Relaxed structures from a DFT study of an O vacancy near the interface of orthorhombic Hf0.5Zr0.5O2(100) on amorphous SiO2

They can include metastable forms and reference structures, such as a clean host or a free molecule. Learned potentials proposed many of the starting structures, and made any amorphous part.

A reaction's end (H2Hf25O173Si37Zr25), relaxed in r2SCAN:
262
Lattice="11.3069 0 0 0.0483 11.343 0 0 0 25.8547" pbc="T T T"
O 11.184 10.277 0.033
O 6.727 1.069 0.151
O 2.873 6.009 0.171
O 4.943 7.649 0.224
O 7.261 8.843 0.243
O 9.303 1.886 0.284
O 0.339 6.782 0.314
O 4.871 4.117 0.399
O 2.445 10.92 0.377
Zr 9.108 4.127 0.944
Hf 1.088 4.973 0.94
Zr 2.419 1.851 0.953
Hf 3.553 9.291 1.046
Zr 11.289 8.611 1.187
Zr 4.643 5.838 1.3
Zr 6.828 10.696 1.269
Hf 10.462 0.617 1.44
Hf 5.909 2.781 1.356
Hf 8.227 7.405 1.392
O 8.795 10.745 1.733
O 4.248 1.602 1.777
O 10.911 3.69 1.826
O 6.596 6.199 1.849
O 1.857 8.45 1.873
O 7.686 3.328 2.427
O 2.023 3.423 2.434
O 5.31 10.098 2.4
O 0.933 1.1 2.471
O 8.895 5.616 2.578
O 9.905 7.935 2.554
O 6.483 1.031 2.734
O 3.207 5.597 2.674
O 4.157 7.926 2.651
O 11.034 10.243 2.688
O 0.697 6.133 2.934
O 5.284 4.037 3
O 7.476 8.685 2.955
O 3.003 10.735 3.047
O 9.783 1.624 3.113
Zr 4.595 0.523 3.622
Zr 0.258 2.863 3.621
Zr 7.057 5.127 3.649
Zr 2.418 7.343 3.62
Zr 9.264 9.707 3.722
Hf 7.943 1.824 4.018
Hf 3.422 4.091 4.025
Hf 10.302 6.311 4.013
Hf 5.642 8.606 3.958
Hf 1.25 10.896 3.992
O 3.479 1.997 4.46
O 10.323 4.246 4.515
O 5.814 6.543 4.459
O 1.231 8.803 4.496
O 8.076 11.11 4.511
O 5.053 10.351 5.035
O 0.497 1.3 5.059
O 7.29 3.568 5.061
O 2.742 5.83 5.132
O 9.564 8.104 5.052
O 1.669 3.572 5.233
O 8.464 5.841 5.217
O 6.165 1.31 5.316
O 3.935 8.098 5.258
O 10.709 10.398 5.279
O 4.676 4.268 5.713
O 0.17 6.53 5.721
O 6.953 8.822 5.667
O 2.452 11.094 5.737
O 9.154 2.019 5.769
Zr 2.297 1.819 6.299
Zr 9.102 4.096 6.303
Zr 4.57 6.364 6.282
Zr 0.064 8.646 6.282
Zr 6.848 10.906 6.283
Hf 10.363 0.645 6.63
Hf 8.116 7.441 6.59
Hf 3.637 9.692 6.619
Hf 5.858 2.894 6.658
Hf 1.357 5.154 6.664
O 6.426 6.239 7.101
O 1.921 8.555 7.121
O 8.682 10.832 7.144
O 4.128 1.749 7.184
O 10.945 3.98 7.176
O 9.883 7.968 7.642
O 0.827 1.151 7.665
O 7.622 3.448 7.723
O 3.145 5.671 7.706
O 5.394 10.252 7.666
O 8.778 5.704 7.849
O 6.52 1.182 7.942
O 1.991 3.411 7.935
O 4.271 7.996 7.864
O 11.028 10.24 7.853
O 7.499 8.563 8.322
O 9.767 1.757 8.443
O 5.237 3.967 8.416
O 0.746 6.282 8.35
O 3.041 10.822 8.393
Zr 6.935 5.246 8.923
Zr 2.499 7.46 8.894
Zr 9.188 9.762 8.902
Zr 4.754 0.647 8.951
Zr 0.176 2.912 8.97
Hf 10.2 6.453 9.188
Hf 1.195 10.869 9.182
Hf 7.92 1.941 9.339
Hf 3.418 4.096 9.335
Hf 5.688 8.719 9.298
O 1.189 8.805 9.641
O 5.669 6.623 9.681
O 10.313 4.384 9.836
O 8.15 11.265 9.854
O 3.522 1.982 9.983
O 9.612 8.183 10.236
O 0.566 1.25 10.252
O 2.713 5.854 10.262
O 5.131 10.482 10.272
O 7.3 3.728 10.411
O 8.411 6.01 10.416
O 10.677 10.428 10.411
O 6.158 1.494 10.598
O 1.613 3.561 10.596
O 3.881 8.239 10.556
O 7.013 8.952 10.933
O 4.655 4.328 11.041
O 11.323 6.588 11.034
O 2.21 10.864 11.134
O 9.128 2.203 11.154
Zr 2.247 1.589 11.505
Zr 9.033 4.302 11.514
Zr 4.43 6.443 11.469
Zr 0.166 8.701 11.454
Zr 6.764 10.98 11.638
Hf 10.105 0.5 11.742
Hf 1.181 5.238 11.864
Hf 8.257 7.611 11.856
Hf 5.898 3.071 12.084
O 6.382 6.433 12.153
O 1.851 8.307 12.311
Hf 3.379 9.594 12.357
O 10.856 3.932 12.499
O 8.528 11.053 12.473
O 2.969 5.795 12.831
O 3.494 0.822 12.946
O 9.909 8.349 12.876
O 8.8 5.864 13.01
O 6.113 1.276 13.099
O 5.265 10.357 13.122
O 11.058 10.523 13.066
Si 0.191 2.603 13.239
O 1.863 3.13 13.195
O 7.417 3.885 13.21
O 4.602 7.769 13.203
O 4.464 3.335 13.519
O 7.306 8.325 13.546
Si 6.106 7.289 13.572
Si 4.86 0.477 13.784
O 0.751 5.852 13.762
H 8.404 1.363 14.052
Si 7.807 5.209 14.147
Si 10.383 9.399 14.05
O 2.764 9.835 14.244
Si 3.091 3.418 14.339
Si 2.232 6.076 14.323
H 8.69 1.937 14.424
O 6.483 6.073 14.622
O 11.136 2.551 14.796
O 0.331 8.744 14.817
O 2.808 4.793 15.134
O 2.514 7.38 15.21
Si 1.901 8.888 15.212
O 9.241 9.675 15.164
O 4.833 0.669 15.404
O 2.869 2.268 15.46
O 8.681 4.991 15.485
O 0.422 0.236 16.01
Si 11.131 1.724 16.175
Si 4.134 1.813 16.355
O 9.523 7.363 16.413
O 5.072 3.148 16.517
O 9.581 1.546 16.611
Si 9.238 8.954 16.635
Si 9.425 5.776 16.707
O 1.812 9.473 16.742
O 10.822 5.008 17.008
Si 0.593 10.446 17.183
O 0.589 2.635 17.276
O 7.53 3.048 17.283
O 7.81 9.15 17.429
O 10.485 9.65 17.427
Si 6.072 3.563 17.724
Si 8.738 2.154 17.841
O 3.713 1.377 17.865
Si 11.115 3.809 18.078
O 6.134 5.14 18.122
O 8.67 5.585 18.11
O 0.916 11.288 18.53
O 8.096 0.936 18.674
O 9.768 3.097 18.677
Si 7.094 8.913 18.896
O 5.597 2.735 19.029
Si 7.36 5.803 18.994
O 5.48 9.066 19.184
Si 4.286 1.839 19.332
O 0.689 4.341 19.298
O 7.314 7.374 19.292
O 1.296 6.905 19.688
O 7.814 9.95 19.907
Si 8.461 0.06 19.977
Si 0.331 10.939 19.996
O 4.741 0.53 20.14
O 0.54 9.36 20.131
O 10.086 11.26 20.084
O 3.319 2.654 20.367
O 7.489 5.053 20.413
Si 1.175 5.431 20.354
O 3.093 8.746 20.404
Si 1.567 8.23 20.586
Si 4.701 8.798 20.606
O 2.639 5.086 20.913
O 0.998 0.444 21.149
O 5.093 4.363 21.184
O 7.986 0.877 21.263
O 5.19 7.439 21.346
Si 3.585 3.897 21.412
O 0.193 5.511 21.648
Si 4.704 0.161 21.721
Si 6.595 4.612 21.682
O 5.081 9.933 21.705
O 1.124 7.91 22.116
O 7.227 3.252 22.258
O 3.275 0.422 22.368
Si 7.248 1.657 22.431
Si 1.704 0.656 22.568
O 5.757 1.053 22.561
O 6.508 5.764 22.823
Si 0.472 6.595 22.829
Si 5.467 7.009 22.887
O 3.397 3.658 23.013
O 1.405 2.137 23.153
O 4.093 6.658 23.652
O 10.416 6.765 23.675
O 6.171 8.208 23.743
O 1.239 10.925 23.679
O 8.104 1.399 23.785
O 1.62 6.165 23.87
Si 2.523 2.855 24.126
Si 2.828 6.927 24.662
O 3.316 1.736 24.966
O 2.659 8.462 25.148
Si 5.879 8.674 25.245
Si 7.927 1.906 25.283
Si 10.192 6.447 25.265
Si 1.139 11.106 25.266
O 1.879 3.592 25.478
O 10.684 4.796 25.519
O 7.434 3.409 25.638
O 5.204 10.101 25.622
O 0.593 1.232 25.79
O 8.641 5.904 25.81
O 9.684 7.994 25.849

A reaction's end (H2Hf25O173Si37Zr25), relaxed in r2SCAN:
262
Lattice="11.3069 0 0 0.0483 11.343 0 0 0 25.8547" pbc="T T T"
O 9.684 7.983 -0.002
O 11.186 10.268 0.039
O 6.73 1.058 0.16
O 2.872 5.999 0.166
O 4.942 7.644 0.225
O 7.261 8.835 0.246
O 9.304 1.873 0.281
O 0.34 6.774 0.313
O 4.872 4.106 0.404
O 2.447 10.913 0.382
Zr 9.109 4.116 0.948
Hf 1.089 4.966 0.946
Zr 2.421 1.842 0.957
Hf 3.553 9.284 1.052
Zr 11.29 8.6 1.19
Zr 4.643 5.831 1.298
Zr 6.831 10.686 1.279
Hf 10.464 0.609 1.445
Hf 5.912 2.771 1.362
Hf 8.227 7.396 1.395
O 8.798 10.737 1.741
O 4.25 1.591 1.781
O 10.913 3.68 1.83
O 6.595 6.191 1.853
O 1.859 8.441 1.878
O 7.689 3.318 2.432
O 2.026 3.414 2.44
O 5.312 10.088 2.409
O 0.936 1.091 2.476
O 8.896 5.607 2.582
O 9.905 7.926 2.557
O 6.485 1.022 2.746
O 3.209 5.588 2.671
O 4.159 7.919 2.658
O 11.038 10.234 2.694
O 0.699 6.125 2.935
O 5.287 4.027 3.005
O 7.478 8.681 2.958
O 9.786 1.616 3.118
O 3.006 10.727 3.052
Zr 4.595 0.512 3.628
Zr 0.262 2.855 3.626
Zr 2.421 7.334 3.624
Zr 7.06 5.117 3.653
Zr 9.268 9.7 3.728
Hf 7.947 1.815 4.027
Hf 3.427 4.083 4.027
Hf 10.305 6.304 4.016
Hf 5.646 8.598 3.965
Hf 1.252 10.889 3.999
O 3.487 1.99 4.466
O 10.328 4.24 4.519
O 5.819 6.535 4.463
O 1.238 8.797 4.501
O 8.085 11.101 4.524
O 5.06 10.344 5.043
O 0.503 1.293 5.065
O 7.295 3.56 5.067
O 2.75 5.822 5.132
O 9.571 8.097 5.056
O 1.675 3.565 5.235
O 8.468 5.834 5.221
O 6.178 1.3 5.336
O 3.942 8.091 5.266
O 10.713 10.391 5.29
O 4.682 4.257 5.719
O 0.178 6.524 5.721
O 6.961 8.817 5.673
O 2.46 11.086 5.744
O 9.163 2.014 5.774
Zr 2.304 1.813 6.305
Zr 9.109 4.089 6.307
Zr 4.577 6.355 6.288
Zr 0.076 8.639 6.285
Zr 6.856 10.896 6.298
Hf 10.37 0.641 6.64
Hf 8.125 7.435 6.594
Hf 3.646 9.686 6.627
Hf 5.859 2.884 6.67
Hf 1.364 5.146 6.665
O 6.432 6.238 7.107
O 1.931 8.547 7.127
O 4.137 1.737 7.191
O 10.951 3.979 7.178
O 8.688 10.833 7.168
O 9.892 7.967 7.645
O 0.834 1.145 7.668
O 7.627 3.443 7.73
O 3.151 5.665 7.706
O 5.403 10.243 7.677
O 8.784 5.701 7.848
O 1.994 3.407 7.934
O 4.282 7.989 7.875
O 11.045 10.234 7.862
O 6.525 1.172 7.979
O 7.512 8.566 8.328
O 9.767 1.762 8.448
O 5.24 3.963 8.424
O 0.756 6.283 8.35
O 3.053 10.811 8.405
Zr 6.943 5.239 8.925
Zr 2.511 7.448 8.896
Zr 9.21 9.755 8.91
Zr 4.751 0.638 8.977
Zr 0.181 2.906 8.978
Hf 10.211 6.443 9.187
Hf 1.21 10.867 9.195
Hf 3.421 4.075 9.342
Hf 5.704 8.712 9.305
Hf 7.922 1.954 9.356
O 5.683 6.614 9.69
O 1.226 8.806 9.659
O 10.308 4.384 9.825
O 8.234 11.293 9.92
O 3.5 1.975 9.964
O 0.573 1.235 10.245
O 9.627 8.173 10.237
O 2.726 5.844 10.267
O 5.148 10.466 10.287
O 7.287 3.732 10.426
O 8.415 6.014 10.416
O 10.705 10.402 10.41
O 6.163 1.48 10.64
O 1.606 3.561 10.599
O 3.902 8.215 10.567
O 7.048 8.97 10.934
O 0.029 6.588 11.028
O 4.645 4.3 11.06
O 9.137 2.236 11.154
O 2.266 10.877 11.181
Zr 2.25 1.598 11.535
Zr 9.03 4.319 11.517
Zr 4.449 6.406 11.476
Zr 0.18 8.688 11.461
Hf 10.072 0.504 11.692
Zr 6.797 10.99 11.668
Hf 1.199 5.248 11.872
Hf 8.271 7.612 11.856
Hf 5.9 3.061 12.14
O 6.398 6.427 12.159
O 1.868 8.298 12.316
Hf 3.431 9.536 12.324
O 10.858 3.985 12.488
O 8.537 11.109 12.541
O 3.694 1.061 12.862
O 2.98 5.811 12.851
O 9.911 8.363 12.877
O 8.81 5.878 13.02
O 11.04 10.543 13.042
O 5.263 10.409 13.118
O 6.243 1.302 13.182
Si 0.178 2.632 13.19
O 1.867 3.181 13.199
O 7.453 3.881 13.225
O 4.624 7.774 13.198
O 7.31 8.341 13.538
O 4.524 3.458 13.598
Si 6.125 7.29 13.574
H 1.214 0.448 13.697
Si 4.934 0.54 13.789
O 0.749 5.902 13.756
H 1.825 0.743 14.006
Si 10.375 9.427 14.043
Si 7.827 5.21 14.158
O 2.809 9.849 14.211
Si 3.104 3.477 14.346
Si 2.224 6.115 14.333
O 6.506 6.082 14.63
O 11.061 2.534 14.729
O 0.345 8.796 14.795
O 2.775 4.832 15.161
O 2.517 7.424 15.21
Si 1.917 8.937 15.191
O 9.239 9.682 15.167
O 4.83 0.709 15.409
O 2.868 2.303 15.444
O 8.696 4.992 15.497
O 0.328 0.25 16.012
Si 11.046 1.745 16.128
Si 4.121 1.851 16.358
O 9.517 7.372 16.412
O 9.487 1.604 16.537
O 5.036 3.196 16.544
Si 9.232 8.96 16.637
Si 9.418 5.79 16.721
O 1.817 9.543 16.713
O 10.82 5.04 17.035
O 0.535 2.643 17.217
Si 0.57 10.469 17.179
O 7.488 3.091 17.309
O 7.804 9.151 17.435
O 10.482 9.644 17.435
Si 8.699 2.178 17.818
Si 6.034 3.604 17.753
O 3.689 1.401 17.862
Si 11.1 3.808 18.067
O 8.648 5.598 18.115
O 6.104 5.178 18.16
O 0.894 11.309 18.527
O 8.095 0.94 18.649
O 9.75 3.096 18.656
Si 7.085 8.921 18.901
O 5.567 2.754 19.047
Si 7.351 5.822 19.017
O 5.465 9.047 19.173
Si 4.262 1.847 19.335
O 0.687 4.305 19.297
O 7.333 7.392 19.326
O 1.265 6.885 19.675
O 7.777 9.981 19.907
Si 8.449 0.079 19.965
Si 0.317 10.935 19.991
O 4.718 0.528 20.125
O 0.54 9.355 20.102
O 10.07 11.244 20.084
Si 1.159 5.411 20.347
O 3.3 2.652 20.382
O 7.481 5.055 20.428
O 3.079 8.712 20.391
Si 1.547 8.212 20.568
Si 4.686 8.781 20.595
O 2.628 5.087 20.909
O 0.983 0.428 21.154
O 7.988 0.919 21.242
O 5.08 4.368 21.199
O 5.186 7.431 21.344
Si 3.571 3.9 21.42
O 0.183 5.491 21.646
Si 4.691 0.154 21.706
Si 6.583 4.616 21.697
O 5.057 9.925 21.687
O 1.094 7.901 22.097
O 7.208 3.257 22.281
O 3.267 0.418 22.364
Si 7.239 1.66 22.428
O 5.753 1.038 22.543
Si 1.696 0.647 22.57
O 6.502 5.77 22.835
Si 0.46 6.584 22.822
Si 5.46 7.013 22.889
O 3.378 3.662 23.02
O 1.396 2.127 23.156
O 4.086 6.662 23.651
O 10.407 6.75 23.675
O 6.162 8.216 23.742
O 1.239 10.915 23.684
O 8.09 1.388 23.784
O 1.614 6.169 23.862
Si 2.513 2.847 24.13
Si 2.821 6.925 24.662
O 3.311 1.729 24.966
O 2.654 8.458 25.154
Si 5.877 8.672 25.249
Si 7.926 1.894 25.284
Si 10.191 6.437 25.267
Si 1.141 11.097 25.271
O 1.873 3.583 25.484
O 10.684 4.788 25.524
O 7.435 3.398 25.642
O 5.203 10.097 25.633
O 0.594 1.223 25.795
O 8.64 5.894 25.814

A reaction's end (H2Hf25O173Si37Zr25), relaxed in r2SCAN:
262
Lattice="11.3069 0 0 0.0483 11.343 0 0 0 25.8547" pbc="T T T"
O 9.682 8.004 0.01
O 11.189 10.283 0.036
O 6.736 1.067 0.138
O 2.874 6.014 0.192
O 4.94 7.652 0.229
O 7.258 8.843 0.245
O 9.309 1.877 0.265
O 0.33 6.784 0.335
O 4.885 4.123 0.395
O 2.45 10.927 0.382
Zr 9.109 4.125 0.937
Hf 1.086 4.972 0.936
Zr 2.427 1.854 0.953
Hf 3.556 9.301 1.06
Zr 11.293 8.62 1.194
Hf 5.919 2.78 1.347
Zr 4.65 5.839 1.305
Zr 6.835 10.7 1.266
Hf 10.465 0.622 1.437
Hf 8.23 7.412 1.402
O 8.801 10.745 1.735
O 4.258 1.603 1.774
O 10.912 3.688 1.821
O 6.599 6.208 1.856
O 1.859 8.456 1.885
O 7.692 3.329 2.419
O 2.03 3.431 2.429
O 5.319 10.1 2.402
O 0.94 1.104 2.471
O 8.899 5.619 2.58
O 9.913 7.938 2.565
O 6.494 1.032 2.732
O 3.225 5.602 2.687
O 4.16 7.934 2.66
O 11.039 10.249 2.692
O 0.707 6.128 2.942
O 5.293 4.035 2.996
O 7.484 8.69 2.962
O 3.011 10.738 3.043
O 9.788 1.627 3.11
Zr 4.604 0.524 3.62
Zr 0.266 2.867 3.618
Zr 7.063 5.129 3.649
Zr 2.422 7.343 3.624
Zr 9.273 9.71 3.728
Hf 7.952 1.825 4.018
Hf 3.431 4.092 4.026
Hf 10.308 6.313 4.015
Hf 5.649 8.608 3.961
Hf 1.258 10.9 3.993
O 3.487 1.998 4.455
O 10.327 4.248 4.512
O 5.822 6.545 4.463
O 1.24 8.81 4.502
O 8.09 11.113 4.524
O 5.061 10.352 5.033
O 0.505 1.304 5.058
O 7.299 3.569 5.058
O 2.752 5.831 5.138
O 9.572 8.108 5.061
O 1.676 3.576 5.224
O 8.471 5.844 5.221
O 6.178 1.309 5.318
O 3.944 8.099 5.264
O 10.713 10.401 5.286
O 4.69 4.269 5.71
O 0.177 6.534 5.722
O 6.965 8.825 5.672
O 2.46 11.097 5.733
O 9.163 2.022 5.766
Zr 2.302 1.823 6.295
Zr 9.114 4.098 6.302
Zr 4.576 6.368 6.285
Zr 0.077 8.65 6.283
Zr 6.856 10.903 6.287
Hf 10.37 0.65 6.636
Hf 8.129 7.445 6.596
Hf 3.638 9.693 6.621
Hf 5.866 2.895 6.651
Hf 1.366 5.156 6.662
O 6.433 6.257 7.107
O 1.928 8.551 7.125
O 4.145 1.746 7.169
O 10.956 3.985 7.167
O 8.684 10.844 7.183
O 0.832 1.155 7.663
O 7.631 3.447 7.72
O 3.154 5.673 7.707
O 9.896 7.977 7.654
O 5.397 10.245 7.656
O 8.786 5.708 7.849
O 2.008 3.408 7.913
O 4.273 7.997 7.874
O 11.048 10.243 7.858
O 6.537 1.159 7.955
O 7.514 8.581 8.335
O 9.771 1.764 8.432
O 5.252 3.974 8.402
O 0.753 6.281 8.352
O 3.043 10.828 8.387
Zr 4.752 0.647 8.934
Zr 6.94 5.251 8.918
Zr 2.499 7.466 8.905
Zr 9.234 9.754 8.903
Zr 0.193 2.905 8.964
Hf 10.211 6.444 9.197
Hf 1.205 10.884 9.215
Hf 7.922 1.958 9.334
Hf 3.431 4.11 9.319
Hf 5.697 8.707 9.296
O 5.676 6.623 9.689
O 1.201 8.807 9.661
O 10.312 4.378 9.825
O 3.561 1.999 9.956
O 8.29 11.297 10.005
O 9.605 8.175 10.246
O 0.602 1.279 10.251
O 2.721 5.861 10.261
O 5.141 10.476 10.251
O 7.287 3.735 10.407
O 8.41 6.003 10.416
O 10.703 10.413 10.415
O 6.167 1.481 10.601
O 1.639 3.572 10.552
O 3.887 8.24 10.576
O 4.651 4.326 11.036
O 11.32 6.567 11.04
O 6.999 8.949 10.954
O 9.103 2.219 11.096
O 2.265 10.887 11.127
Zr 2.291 1.636 11.49
Zr 9.031 4.294 11.5
Zr 4.427 6.436 11.48
Zr 0.142 8.69 11.467
Hf 9.837 0.424 11.709
Zr 6.686 10.973 11.659
Hf 1.191 5.202 11.859
Hf 8.236 7.592 11.866
Hf 5.895 3.073 12.096
O 6.381 6.388 12.167
O 1.831 8.315 12.325
O 10.889 3.831 12.422
Hf 3.353 9.586 12.357
O 8.396 11.002 12.618
H 0.631 1.31 12.669
O 2.945 5.811 12.826
O 9.882 8.322 12.885
O 3.484 0.867 12.965
O 8.81 5.824 13.008
O 10.971 10.517 13.027
O 6.087 1.28 13.109
O 1.854 3.171 13.144
O 5.224 10.366 13.133
O 7.447 3.832 13.223
O 4.608 7.735 13.227
H 10.037 1.786 13.272
Si 0.098 2.581 13.337
O 4.459 3.362 13.513
Si 6.105 7.236 13.594
O 7.299 8.276 13.567
O 0.718 5.822 13.748
Si 4.834 0.493 13.805
Si 10.339 9.402 14.045
Si 7.83 5.164 14.156
O 2.749 9.842 14.248
Si 3.06 3.424 14.308
Si 2.194 6.07 14.317
O 6.498 6.014 14.633
O 0.307 8.775 14.801
O 0.119 2.632 14.921
O 2.787 4.794 15.122
O 2.467 7.379 15.197
Si 1.875 8.894 15.205
O 9.213 9.651 15.179
O 4.824 0.683 15.423
O 2.862 2.277 15.439
O 8.716 4.965 15.487
O 0.396 0.235 16.055
Si 11.179 1.748 16.235
Si 4.114 1.84 16.355
O 9.545 7.339 16.421
O 9.58 1.663 16.512
O 5.04 3.179 16.527
Si 9.231 8.925 16.644
Si 9.437 5.753 16.722
O 1.792 9.458 16.742
O 10.821 4.969 17.049
Si 0.578 10.424 17.203
O 7.496 3.059 17.264
O 0.589 2.585 17.421
O 7.801 9.108 17.437
O 10.468 9.632 17.443
Si 6.049 3.581 17.729
Si 8.719 2.165 17.784
O 3.687 1.401 17.863
Si 11.085 3.786 18.145
O 6.122 5.153 18.142
O 8.656 5.586 18.113
O 8.119 0.896 18.576
O 0.919 11.241 18.559
O 9.712 3.082 18.691
Si 7.083 8.904 18.906
O 5.586 2.738 19.03
Si 7.356 5.805 19.012
O 5.466 9.046 19.179
Si 4.269 1.849 19.328
O 7.32 7.374 19.334
O 0.625 4.332 19.377
O 1.256 6.905 19.714
Si 8.443 0.083 19.932
O 7.785 9.975 19.897
Si 0.306 10.931 20.02
O 4.722 0.535 20.128
O 10.065 11.273 20.085
O 0.492 9.352 20.195
O 3.309 2.667 20.369
O 7.489 5.043 20.425
Si 1.147 5.437 20.395
O 3.067 8.75 20.382
Si 1.547 8.23 20.606
Si 4.675 8.792 20.596
O 2.621 5.095 20.926
O 0.973 0.451 21.162
O 7.953 0.954 21.181
O 5.081 4.383 21.177
O 5.153 7.438 21.349
Si 3.576 3.908 21.413
Si 4.691 0.161 21.708
Si 6.58 4.623 21.691
O 0.18 5.518 21.696
O 5.053 9.931 21.691
O 1.156 7.904 22.148
O 7.191 3.265 22.291
O 3.267 0.436 22.36
Si 7.237 1.666 22.409
O 5.759 1.033 22.549
Si 1.698 0.664 22.571
O 6.495 5.78 22.824
Si 0.475 6.606 22.864
Si 5.447 7.019 22.89
O 3.398 3.662 23.014
O 1.402 2.144 23.158
O 4.081 6.662 23.665
O 10.414 6.798 23.696
O 6.153 8.221 23.741
O 1.245 10.929 23.684
O 8.104 1.391 23.757
O 1.611 6.162 23.91
Si 2.525 2.859 24.127
Si 2.825 6.933 24.684
O 3.32 1.74 24.965
O 2.652 8.468 25.165
Si 5.874 8.678 25.249
Si 7.934 1.901 25.26
Si 10.188 6.458 25.279
Si 1.145 11.111 25.27
O 1.883 3.596 25.479
O 10.682 4.803 25.514
O 7.444 3.405 25.623
O 5.201 10.105 25.629
O 0.599 1.238 25.791
O 8.639 5.912 25.817
